Relaxed structures from a DFT study of an O vacancy near the interface of amorphous Al2O3 on amorphous InGa3Zn2O8

They can include metastable forms and reference structures, such as a clean host or a free molecule. Learned potentials proposed many of the starting structures, and made any amorphous part.

A reaction's end (Al52Ga30H2In10O157Zn20, charge +2), relaxed in r2SCAN:
271
Lattice="11 0 0 0 11 0 0 0 25.3497" pbc="T T T"
Ga 8.373 3.91 0.23
O 7.885 9.394 0.22
O 0.297 9.917 0.286
In 2.525 3.91 0.435
Zn 7.576 0.348 0.712
Zn 3.631 0.679 0.682
O 5.612 7.191 0.7
Ga 9.599 9.102 0.928
Ga 5.551 5.235 0.961
Ga 3.451 7.342 1.004
O 8.957 5.47 1.147
O 5.811 3.202 1.211
O 3.694 5.471 1.17
In 10.99 6.199 1.242
O 1.528 7.732 1.199
O 8.979 2.825 1.62
O 3.006 2.293 1.666
Zn 10.92 2.887 1.686
O 3.3 10.111 1.73
O 0.378 1.008 1.767
Zn 1.453 9.696 1.905
O 8.986 10.566 2.139
O 6.265 0.351 2.165
O 0.794 4.473 2.311
O 9.863 7.801 2.322
Ga 6.019 2.09 2.617
O 6.011 5.504 2.8
Zn 8.302 6.402 2.751
O 3.945 7.824 2.777
Ga 10.295 0.393 3.14
O 7.257 7.998 3.091
Zn 8.656 3.666 3.278
Ga 5.627 7.276 3.333
Ga 2.798 2.004 3.439
Ga 3.861 9.871 3.448
In 7.281 10.012 3.447
O 0.362 9.831 3.591
O 4.623 2.536 3.857
Zn 4.752 4.57 3.879
O 0.937 6.725 3.871
O 7.247 2.437 3.96
Ga 10.693 8.073 3.961
O 2.858 0.345 4.136
Ga 1.251 4.825 4.064
O 9.974 1.841 4.281
O 8.707 5.236 4.301
Zn 2.788 7.14 4.294
O 5.422 9.794 4.409
O 1.729 2.949 4.56
O 3.095 5.215 4.672
O 2.958 8.906 5.03
O 8.599 10.673 4.957
Zn 1.591 10.314 5.094
Ga 8.283 1.516 5.226
O 5.182 7.22 5.161
Ga 5.451 2.441 5.555
O 5.866 4.249 5.622
O 10.043 8.007 5.655
Zn 10.679 2.909 5.804
O 0.496 4.698 5.812
Ga 4.632 8.852 5.959
O 6.636 1.188 6.189
In 7.781 4.986 6.187
Zn 4.776 5.849 6.384
O 8.736 2.873 6.509
In 2.411 3.851 6.497
Zn 10.704 6.3 6.602
O 3.993 2.392 6.724
In 9.055 9.543 6.682
O 0.573 10.307 6.685
O 4.52 10.438 7.013
O 7.032 9.126 7.207
O 0.895 2.417 7.384
Ga 6.306 10.801 7.405
O 9.129 5.751 7.502
O 1.28 7.041 7.481
Zn 1.618 0.621 7.581
O 3.613 5.057 7.722
O 6.288 5.971 7.65
O 4.199 8.012 7.745
Ga 0.815 8.748 7.737
O 8.717 0.232 8.082
Ga 4.4 1.863 8.431
In 7.939 2.219 8.453
O 10.075 8.903 8.481
Zn 2.853 6.695 8.627
Ga 3.833 9.726 8.659
O 6.064 1.123 8.753
In 6.146 7.785 8.752
O 3.066 0.71 8.874
Ga 5.385 4.793 8.907
O 2.02 9.417 8.913
Ga 0.239 2.654 9.119
O 7.058 3.975 9.17
Zn 8.747 5.103 9.264
O 9.557 3.19 9.556
O 4.416 3.251 9.647
O 1.447 3.898 9.737
O 5.424 9.63 9.661
O 0.116 0.865 9.776
Ga 9.493 10.899 9.767
O 4.785 6.258 9.911
Ga 9.505 7.884 9.897
O 7.747 7.373 10.032
O 10.137 6.229 10.257
Zn 1.754 10.945 10.256
Zn 6.249 0.16 10.593
O 8.146 0.954 10.62
Ga 2.91 3.237 10.665
O 2.181 6.813 10.686
O 9.815 9.454 10.997
In 0.7 5.308 11.199
O 2.832 9.795 11.323
O 2.328 1.685 11.469
Ga 4.063 6.172 11.601
In 9.032 2.61 11.656
Zn 7.67 6.423 11.729
Ga 2.132 8.257 11.885
O 3.104 4.563 11.971
O 5.196 0.886 12.058
O 10.999 3.401 12.145
O 8.462 4.699 12.095
O 5.817 6.068 12.411
Zn 3.483 0.18 12.455
Ga 0.903 1.607 12.711
Ga 9.892 9.105 12.822
O 3.516 7.466 12.881
O 10.096 1.14 13.016
O 8.447 7.888 12.97
O 0.599 8.288 13.031
H 5.742 6.59 13.218
Ga 5.873 1.989 13.307
H 4.97 3.351 13.275
O 0.571 5.645 13.313
O 7.571 2.611 13.388
O 1.776 0.093 13.489
Zn 3.366 3.639 13.638
Al 8.143 4.268 13.746
Al 0.234 4.047 13.916
O 6.784 10.307 13.862
O 1.543 2.787 14.012
Ga 7.254 8.616 14.142
Al 0.638 7.043 14.341
O 9.746 9.92 14.498
O 9.621 3.891 14.629
O 7.523 5.604 14.734
Al 3.747 7.52 14.653
Ga 9.671 0.797 14.792
O 5.788 7.632 14.919
O 4.203 5.749 15.005
O 3.379 9.31 15.042
O 5.547 1.529 15.132
Al 2.025 10.52 15.104
O 2.108 6.883 15.251
Al 6.545 0.072 15.39
O 10.282 7.274 15.459
O 3.304 3.482 15.621
Al 5.88 5.799 15.558
O 0.9 4.328 15.8
Al 1.597 2.54 15.875
Al 2.611 5.225 15.866
Al 8.663 6.532 15.874
O 8.124 8.316 15.938
O 8.19 0.478 15.956
O 2.425 0.973 16.034
O 10.717 1.899 15.967
Al 10.043 8.993 16.057
O 0.745 9.71 16.055
Al 4.821 2.772 16.224
Al 9.893 3.551 16.429
O 5.911 4.161 16.401
O 5.785 9.88 16.433
Al 4.121 9.44 16.65
Al 6.415 8.218 16.824
O 9.062 5.155 16.914
O 8.197 2.873 17.016
O 6.851 6.41 17.067
O 4.36 7.758 17.112
Al 7.402 4.41 17.367
Al 8.097 1.237 17.576
O 2.729 5.391 17.608
O 4.446 1.998 17.709
O 3.023 10.229 17.651
O 1.708 2.623 17.786
Al 1.292 9.67 17.775
Al 2.832 1.054 17.949
O 10.284 9.135 18.041
O 10.457 3.489 18.201
Al 3.074 7.056 18.173
O 1.564 7.993 18.193
O 6.647 0.602 18.321
Al 1.384 4.388 18.386
O 9.519 0.836 18.515
Al 0.075 1.837 18.549
O 0.263 5.746 18.536
O 6.959 8.55 18.467
O 1.047 0.255 18.572
Al 9.609 5.078 18.941
Al 10.923 7.44 18.927
Al 7.395 6.857 18.962
O 9.146 6.899 18.991
O 7.622 4.845 19.063
Al 5.271 1.571 19.254
Al 6.498 10.067 19.446
Al 9.595 10.256 19.355
O 3.534 0.948 19.691
O 4.842 9.373 19.668
O 3.594 6.833 19.812
O 6.118 2.936 20.129
O 2.019 4.289 20.095
O 6.082 6.468 20.083
O 8.108 10.092 20.226
O 0.622 1.932 20.251
Al 1.124 0.182 20.488
O 5.874 0.487 20.633
Al 6.252 4.724 20.551
O 0.327 7.509 20.646
O 2.215 9.754 20.567
O 9.907 4.751 20.661
Al 5.04 7.86 20.672
Al 3.889 10.466 20.703
O 10.589 10.333 20.765
Al 3.073 5.535 20.863
Al 1.429 3.064 21.271
O 4.495 4.612 21.386
Al 6.715 1.841 21.508
Al 1.849 8.182 21.548
Al 0.167 5.858 21.555
O 6.403 8.632 21.577
O 3.714 8.264 21.897
Al 7.752 9.615 21.911
O 8.391 2.38 21.971
O 7.308 4.912 22.03
O 1.922 6.29 21.954
Al 8.998 4.252 22.15
O 1.144 0.428 22.273
O 2.802 2.481 22.27
O 0.511 4.017 22.397
O 4.04 10.965 22.484
Al 10.755 10.207 22.605
Al 4.249 3.419 22.681
O 9.232 9.084 22.726
O 5.743 2.49 22.847
O 9.88 6.064 22.761
O 7.236 0.143 22.852
O 0.938 8.853 23.038
Al 2.608 0.853 23.062
O 5.106 6.42 23.363
Al 8.583 1.413 23.477
Al 6.676 5.79 23.45
Al 4.31 7.935 23.502
Al 5.5 10.833 23.532
Al 9.343 7.497 23.561
O 10.073 0.507 23.875
O 9.346 3.783 23.946
O 7.674 7.137 24.046
Al 0.111 3.989 24.084
O 5.492 9.166 24.137
O 4.13 3.518 24.436
O 2.979 8.029 24.645
O 2.183 0.568 24.708
Al 5.785 2.626 24.776
O 6.704 4.596 24.823
Al 1.152 8.406 24.79
O 5.199 0.893 24.901
O 7.613 1.947 24.872
O 0.992 5.194 24.995
O 10.365 7.721 24.992
O 0.586 2.617 25.09
Al 6.673 8.217 25.078
Al 0.478 0.771 25.246

A reaction's end (Al52Ga30H2In10O157Zn20, charge +2), relaxed in r2SCAN:
271
Lattice="11 0 0 0 11 0 0 0 25.3497" pbc="T T T"
Ga 8.365 3.902 0.228
O 7.865 9.388 0.226
O 0.285 9.91 0.289
In 2.523 3.902 0.428
Zn 7.537 0.334 0.72
Zn 3.619 0.678 0.686
O 5.606 7.188 0.712
Ga 9.584 9.103 0.926
Ga 5.545 5.23 0.963
Ga 3.447 7.335 1.003
O 5.795 3.199 1.206
O 3.687 5.463 1.171
O 8.944 5.462 1.161
O 1.521 7.726 1.204
In 10.98 6.197 1.256
O 8.984 2.823 1.613
O 2.989 2.291 1.674
Zn 10.925 2.879 1.679
O 3.293 10.108 1.737
O 0.372 1 1.76
Zn 1.446 9.691 1.9
O 8.966 10.562 2.149
O 6.251 0.358 2.202
O 0.774 4.466 2.328
O 9.848 7.807 2.325
Ga 6.017 2.108 2.624
Zn 8.289 6.422 2.746
O 5.998 5.504 2.808
O 3.929 7.815 2.783
Ga 10.286 0.397 3.131
O 7.24 8.001 3.114
Zn 8.667 3.716 3.246
Ga 5.612 7.276 3.347
Ga 2.789 2.013 3.45
Ga 3.856 9.873 3.452
In 7.271 10.012 3.476
O 0.353 9.835 3.584
O 7.261 2.496 3.933
O 4.614 2.564 3.856
Zn 4.725 4.597 3.889
O 0.895 6.713 3.88
Ga 10.671 8.084 3.966
O 2.874 0.354 4.148
Ga 1.222 4.809 4.081
O 9.988 1.838 4.286
O 8.71 5.264 4.302
Zn 2.748 7.131 4.274
O 5.404 9.763 4.431
O 1.72 2.939 4.59
O 3.064 5.215 4.688
O 2.918 8.895 5.019
O 8.589 10.69 4.979
Zn 1.576 10.331 5.073
Ga 8.276 1.543 5.182
O 5.156 7.2 5.177
Ga 5.418 2.474 5.554
O 5.851 4.269 5.643
O 10.047 8.054 5.669
Zn 10.688 2.886 5.838
O 0.477 4.689 5.833
Ga 4.565 8.814 5.962
O 6.597 1.181 6.09
In 7.78 4.991 6.179
Zn 4.767 5.856 6.436
O 8.722 2.87 6.493
In 2.399 3.893 6.525
Zn 10.701 6.33 6.581
O 3.964 2.401 6.726
In 9.086 9.605 6.726
O 0.603 10.344 6.69
O 4.451 10.417 6.996
O 7.059 9.192 7.245
Ga 6.233 10.815 7.282
O 1.305 7.049 7.437
Zn 1.694 0.649 7.543
O 0.915 2.434 7.453
O 9.14 5.747 7.484
O 6.293 5.982 7.683
Ga 0.838 8.755 7.705
O 3.604 5.078 7.776
O 4.195 7.996 7.778
O 8.879 0.293 8.145
Ga 4.405 1.89 8.429
In 7.996 2.225 8.442
O 10.12 8.868 8.464
O 6.086 1.129 8.657
Zn 2.813 6.692 8.686
Ga 3.824 9.716 8.675
In 6.16 7.81 8.773
O 3.088 0.727 8.899
O 2.011 9.442 8.906
Ga 5.433 4.814 8.96
Ga 0.311 2.672 9.208
O 7.103 3.97 9.165
Zn 8.74 5.13 9.243
O 9.603 3.211 9.562
O 4.486 3.26 9.642
O 5.398 9.631 9.674
O 1.532 3.931 9.815
Ga 9.526 7.923 9.902
Ga 9.524 10.957 9.865
O 0.146 0.936 9.992
O 4.877 6.251 10.024
O 7.78 7.406 9.989
Zn 1.769 10.936 10.257
O 10.036 6.232 10.366
Zn 6.223 0.198 10.46
O 2.086 6.864 10.618
O 8.113 0.968 10.664
Ga 3.037 3.331 10.731
O 9.825 9.479 11.018
In 0.687 5.36 11.174
O 2.869 9.801 11.315
O 2.417 1.788 11.538
In 9.046 2.638 11.649
Zn 7.787 6.445 11.721
Ga 4.41 6.365 11.798
Ga 2.14 8.254 11.854
O 5.203 0.949 11.973
O 3.519 4.601 12.032
O 10.969 3.457 12.13
O 8.242 4.618 12.137
Zn 3.484 0.225 12.438
O 6.035 7.048 12.418
Ga 0.918 1.591 12.685
H 5.892 3.962 12.87
Ga 9.88 9.122 12.871
O 10.122 1.148 13.001
O 3.436 7.464 12.962
O 8.449 7.954 13.002
O 0.601 8.288 12.989
Ga 6.339 1.179 13.325
O 0.714 5.614 13.292
O 7.653 2.428 13.434
O 1.798 0.092 13.487
H 5.585 4.297 13.465
Zn 3.209 3.767 13.648
Ga 6.727 8.373 13.553
Al 8.055 4.167 13.808
Al 0.21 4.056 13.9
O 6.674 10.306 13.875
O 1.489 2.781 14.006
Al 0.717 7.048 14.282
O 9.785 9.957 14.522
O 9.604 3.93 14.622
O 7.507 5.591 14.737
Ga 9.699 0.805 14.795
Al 3.74 7.52 14.777
O 4.214 5.73 14.973
O 5.596 1.427 15.097
O 5.812 7.688 15.069
O 3.423 9.335 15.06
Al 2.042 10.5 15.111
O 2.106 6.862 15.294
O 10.349 7.252 15.344
O 3.337 3.446 15.539
Al 6.559 10.961 15.548
Al 5.874 5.832 15.581
O 0.905 4.316 15.791
Al 8.757 6.53 15.751
Al 1.57 2.524 15.87
Al 2.611 5.212 15.883
O 8.198 0.463 15.97
O 2.402 0.969 16.028
O 10.701 1.92 15.965
Al 10.042 8.948 16.045
O 8.303 8.247 16.113
O 0.761 9.672 16.059
Al 4.863 2.718 16.152
O 5.928 4.127 16.337
Al 9.895 3.585 16.435
O 5.791 9.807 16.549
Al 4.118 9.363 16.716
Al 6.635 8.218 16.775
O 9.068 5.198 16.894
O 8.207 2.903 16.997
O 4.146 7.655 17.012
O 6.765 6.372 17.125
Al 7.397 4.457 17.337
Al 8.112 1.27 17.576
O 2.695 5.326 17.622
O 4.455 1.977 17.654
O 3.009 10.219 17.652
O 1.701 2.613 17.777
Al 1.272 9.653 17.788
Al 2.828 1.042 17.927
O 10.298 9.136 18.079
O 10.465 3.499 18.203
Al 2.985 7.004 18.177
O 1.521 7.982 18.242
O 6.657 0.609 18.296
Al 1.342 4.368 18.406
O 9.52 0.852 18.522
O 6.95 8.524 18.49
O 1.041 0.25 18.577
Al 0.079 1.834 18.551
O 0.245 5.75 18.573
Al 9.589 5.084 18.973
Al 7.371 6.833 18.968
Al 10.885 7.449 18.969
O 7.625 4.82 19.059
O 9.122 6.888 19.069
Al 5.27 1.57 19.219
Al 6.489 10.042 19.439
Al 9.592 10.263 19.354
O 4.816 9.362 19.635
O 3.538 0.96 19.662
O 3.575 6.81 19.8
O 6.107 2.918 20.127
O 2.005 4.275 20.107
O 6.065 6.443 20.099
O 8.1 10.111 20.22
O 0.615 1.928 20.255
Al 1.112 0.176 20.492
O 5.851 0.469 20.606
Al 6.241 4.704 20.551
Al 5.017 7.849 20.643
O 2.217 9.764 20.582
O 9.905 4.721 20.683
O 0.311 7.504 20.685
Al 3.895 10.482 20.679
O 10.577 10.33 20.772
Al 3.064 5.521 20.868
Al 1.423 3.052 21.282
O 4.485 4.596 21.393
Al 6.7 1.814 21.501
O 6.384 8.642 21.539
Al 0.163 5.843 21.573
Al 1.843 8.177 21.552
O 3.707 8.236 21.889
Al 7.742 9.606 21.895
O 8.374 2.364 21.973
O 7.296 4.893 22.035
O 1.92 6.278 21.965
Al 8.98 4.228 22.154
O 1.125 0.426 22.281
O 2.798 2.459 22.269
O 0.522 4.011 22.414
O 4.035 10.955 22.476
Al 10.742 10.198 22.606
Al 4.241 3.398 22.678
O 9.216 9.074 22.724
O 7.218 0.134 22.841
O 5.732 2.464 22.847
O 9.876 6.044 22.78
O 0.93 8.851 23.047
Al 2.599 0.832 23.06
Al 6.668 5.779 23.45
O 5.096 6.405 23.389
Al 8.568 1.401 23.48
Al 4.297 7.92 23.495
Al 5.489 10.82 23.529
Al 9.335 7.488 23.56
O 10.058 0.496 23.881
O 9.338 3.76 23.948
O 7.663 7.13 24.042
Al 0.101 3.985 24.09
O 5.482 9.151 24.126
O 4.123 3.499 24.434
O 2.97 8.022 24.647
O 2.177 0.552 24.709
Al 5.776 2.609 24.775
O 6.702 4.59 24.827
Al 1.141 8.398 24.793
O 5.197 0.872 24.912
O 7.598 1.932 24.878
O 0.977 5.186 25.014
O 10.351 7.716 24.998
O 0.587 2.609 25.087
Al 6.659 8.207 25.073
Al 0.469 0.763 25.239

A reaction's end (Al52Ga30H2In10O157Zn20, charge +2), relaxed in HSE06:
271
Lattice="11 0 0 0 11 0 0 0 25.3497" pbc="T T T"
Ga 8.38 3.942 0.221
O 7.889 9.382 0.207
O 0.293 9.915 0.278
In 2.543 3.907 0.406
O 5.607 7.195 0.634
Zn 7.55 0.324 0.691
Zn 3.616 0.685 0.671
Ga 5.554 5.247 0.939
Ga 9.599 9.097 0.922
Ga 3.463 7.341 0.973
O 3.7 5.473 1.117
O 8.961 5.502 1.121
O 5.818 3.201 1.198
In 10.992 6.203 1.221
O 1.535 7.725 1.167
O 8.99 2.868 1.604
O 0.36 1.016 1.74
O 2.993 2.31 1.661
Zn 10.934 2.901 1.653
O 3.292 10.133 1.746
Zn 1.453 9.686 1.889
O 8.985 10.553 2.138
O 6.281 0.358 2.174
O 0.76 4.499 2.321
O 9.881 7.803 2.316
Ga 6.036 2.097 2.61
Zn 8.31 6.413 2.745
O 3.958 7.826 2.738
O 5.997 5.526 2.77
Ga 10.296 0.4 3.115
O 7.252 8.01 3.064
Zn 8.658 3.66 3.282
Ga 5.628 7.293 3.325
Ga 2.814 2.02 3.438
In 7.288 10.013 3.445
Ga 3.865 9.9 3.452
O 0.363 9.842 3.58
O 4.641 2.545 3.847
Zn 4.768 4.58 3.875
O 0.947 6.747 3.883
O 7.257 2.431 3.956
Ga 10.698 8.085 3.958
O 2.866 0.368 4.143
Ga 1.257 4.844 4.059
O 9.975 1.82 4.285
O 8.68 5.238 4.295
Zn 2.806 7.148 4.254
O 5.43 9.779 4.391
O 1.745 2.968 4.55
O 3.102 5.223 4.651
O 2.972 8.917 4.996
O 8.569 10.665 4.977
O 5.171 7.222 5.143
Zn 1.594 10.309 5.082
Ga 8.281 1.509 5.228
Ga 5.451 2.45 5.552
O 5.877 4.254 5.614
O 10.032 8.023 5.644
Zn 10.674 2.919 5.809
O 0.504 4.703 5.799
Ga 4.629 8.851 5.944
O 6.629 1.197 6.186
In 7.783 4.976 6.182
Zn 4.786 5.856 6.384
O 8.734 2.861 6.509
In 2.414 3.854 6.475
Zn 10.707 6.31 6.596
O 4.001 2.409 6.721
In 9.047 9.537 6.691
O 0.603 10.299 6.692
O 4.53 10.431 6.998
O 7.039 9.136 7.229
O 0.896 2.447 7.395
Ga 6.306 10.806 7.396
O 9.13 5.727 7.482
O 1.262 7.054 7.506
Zn 1.58 0.641 7.608
O 3.602 5.056 7.701
O 6.282 5.978 7.657
O 4.205 8.014 7.727
Ga 0.815 8.761 7.765
O 8.719 0.235 8.094
Ga 4.397 1.864 8.424
In 7.941 2.214 8.459
O 10.068 8.901 8.486
Zn 2.852 6.691 8.618
Ga 3.837 9.727 8.637
O 6.062 1.121 8.747
In 6.139 7.788 8.753
O 3.071 0.703 8.859
Ga 5.376 4.795 8.905
O 2.038 9.406 8.931
Ga 0.234 2.666 9.131
O 7.047 3.967 9.135
Zn 8.744 5.1 9.249
O 9.549 3.182 9.568
O 4.391 3.254 9.632
O 0.13 0.856 9.735
O 5.412 9.627 9.654
O 1.431 3.897 9.779
Ga 9.496 10.911 9.777
O 4.759 6.253 9.907
Ga 9.489 7.89 9.903
O 7.736 7.365 10.029
O 10.122 6.236 10.27
Zn 1.778 10.949 10.262
Zn 6.238 0.167 10.593
O 8.157 0.964 10.63
Ga 2.905 3.236 10.682
O 2.167 6.796 10.725
O 9.796 9.455 11.006
In 0.672 5.311 11.216
O 2.799 9.786 11.363
O 2.316 1.68 11.478
Ga 4.049 6.169 11.606
In 9.034 2.611 11.68
Zn 7.66 6.428 11.745
Ga 2.124 8.242 11.915
O 3.135 4.546 11.984
O 5.205 0.88 12.083
O 8.447 4.693 12.113
O 10.988 3.404 12.167
O 5.803 6.088 12.41
Zn 3.489 0.163 12.473
Ga 0.916 1.605 12.747
Ga 9.879 9.094 12.834
O 3.511 7.457 12.903
O 10.111 1.148 13.042
O 8.424 7.903 12.984
O 0.581 8.275 13.046
H 5.722 6.598 13.22
Ga 5.892 1.965 13.339
H 5 3.34 13.31
O 0.566 5.641 13.326
O 7.581 2.608 13.4
O 1.795 0.106 13.53
Zn 3.386 3.651 13.662
Al 8.144 4.265 13.762
Al 0.231 4.045 13.932
O 6.776 10.309 13.907
O 1.55 2.8 14.027
Ga 7.243 8.618 14.173
Al 0.631 7.034 14.356
O 9.739 9.918 14.51
O 9.621 3.899 14.649
Al 3.743 7.512 14.675
Ga 9.671 0.794 14.811
O 7.519 5.595 14.753
O 5.787 7.624 14.938
O 4.201 5.744 15.023
O 3.383 9.301 15.064
Al 2.037 10.519 15.138
O 5.556 1.524 15.162
O 2.103 6.872 15.262
Al 6.546 0.066 15.437
O 10.271 7.269 15.468
O 3.308 3.482 15.643
Al 5.877 5.799 15.576
O 0.904 4.329 15.814
Al 1.597 2.547 15.888
Al 2.608 5.22 15.882
Al 8.653 6.527 15.894
O 8.192 0.484 15.979
O 10.717 1.905 15.974
O 8.122 8.311 15.958
O 2.422 0.982 16.053
Al 10.043 8.986 16.061
O 0.741 9.706 16.062
Al 4.821 2.769 16.245
Al 9.888 3.546 16.444
O 5.91 4.16 16.42
O 5.785 9.862 16.461
Al 4.123 9.422 16.675
O 9.06 5.152 16.93
Al 6.421 8.21 16.853
O 8.199 2.872 17.04
O 6.854 6.404 17.079
O 4.347 7.739 17.119
Al 7.402 4.408 17.377
Al 8.09 1.235 17.602
O 2.716 5.387 17.62
O 3.005 10.226 17.637
O 4.447 1.987 17.723
O 1.707 2.622 17.797
Al 1.283 9.665 17.78
Al 2.831 1.05 17.953
O 10.284 9.132 18.044
O 10.467 3.496 18.208
Al 3.058 7.049 18.177
O 1.557 7.991 18.207
O 6.65 0.587 18.347
Al 1.369 4.386 18.389
O 9.534 0.848 18.508
Al 0.085 1.84 18.546
O 0.259 5.749 18.546
O 6.95 8.523 18.501
O 1.042 0.249 18.576
Al 9.609 5.08 18.944
Al 10.916 7.439 18.938
Al 7.394 6.837 18.985
O 9.143 6.892 19.003
O 7.614 4.843 19.073
Al 5.28 1.537 19.257
Al 9.618 10.276 19.344
Al 6.492 10.007 19.535
O 4.794 9.368 19.623
O 3.527 0.933 19.692
O 3.597 6.818 19.807
O 6.121 2.914 20.136
O 2.013 4.292 20.098
O 6.079 6.453 20.108
O 0.628 1.931 20.248
O 8.141 10.143 20.217
Al 1.129 0.183 20.484
Al 6.248 4.704 20.557
Al 5.021 7.858 20.631
O 2.202 9.748 20.569
O 5.86 0.468 20.651
O 9.907 4.747 20.663
O 0.325 7.499 20.653
Al 3.875 10.449 20.697
O 10.601 10.33 20.761
Al 3.077 5.526 20.865
Al 1.434 3.061 21.266
O 4.491 4.589 21.384
O 6.418 8.732 21.414
Al 6.725 1.823 21.505
Al 1.845 8.18 21.541
Al 0.175 5.847 21.552
O 1.931 6.293 21.949
O 3.721 8.279 21.874
Al 7.779 9.647 21.89
O 8.395 2.382 21.966
O 7.31 4.897 22.029
Al 8.998 4.247 22.143
O 1.139 0.43 22.267
O 2.798 2.475 22.269
O 0.52 4.02 22.389
O 4.029 10.963 22.478
Al 10.761 10.209 22.595
Al 4.257 3.389 22.668
O 9.236 9.086 22.712
O 7.249 0.155 22.838
O 5.745 2.459 22.846
O 9.892 6.054 22.761
O 0.937 8.853 23.032
Al 2.601 0.847 23.054
O 5.127 6.452 23.297
Al 6.678 5.792 23.433
Al 8.593 1.434 23.477
Al 9.358 7.498 23.542
Al 4.314 7.95 23.479
Al 5.503 10.856 23.499
O 10.074 0.51 23.864
O 9.349 3.769 23.937
O 7.679 7.147 23.997
Al 0.113 3.984 24.071
O 5.525 9.173 24.065
O 4.142 3.504 24.419
O 2.992 8.051 24.628
O 2.176 0.563 24.696
Al 5.793 2.609 24.773
O 6.709 4.613 24.816
Al 1.153 8.413 24.779
O 5.203 0.878 24.898
O 7.612 1.939 24.868
O 0.995 5.171 24.999
O 10.369 7.725 24.978
Al 6.68 8.22 25.033
O 0.593 2.612 25.067
Al 0.472 0.77 25.23
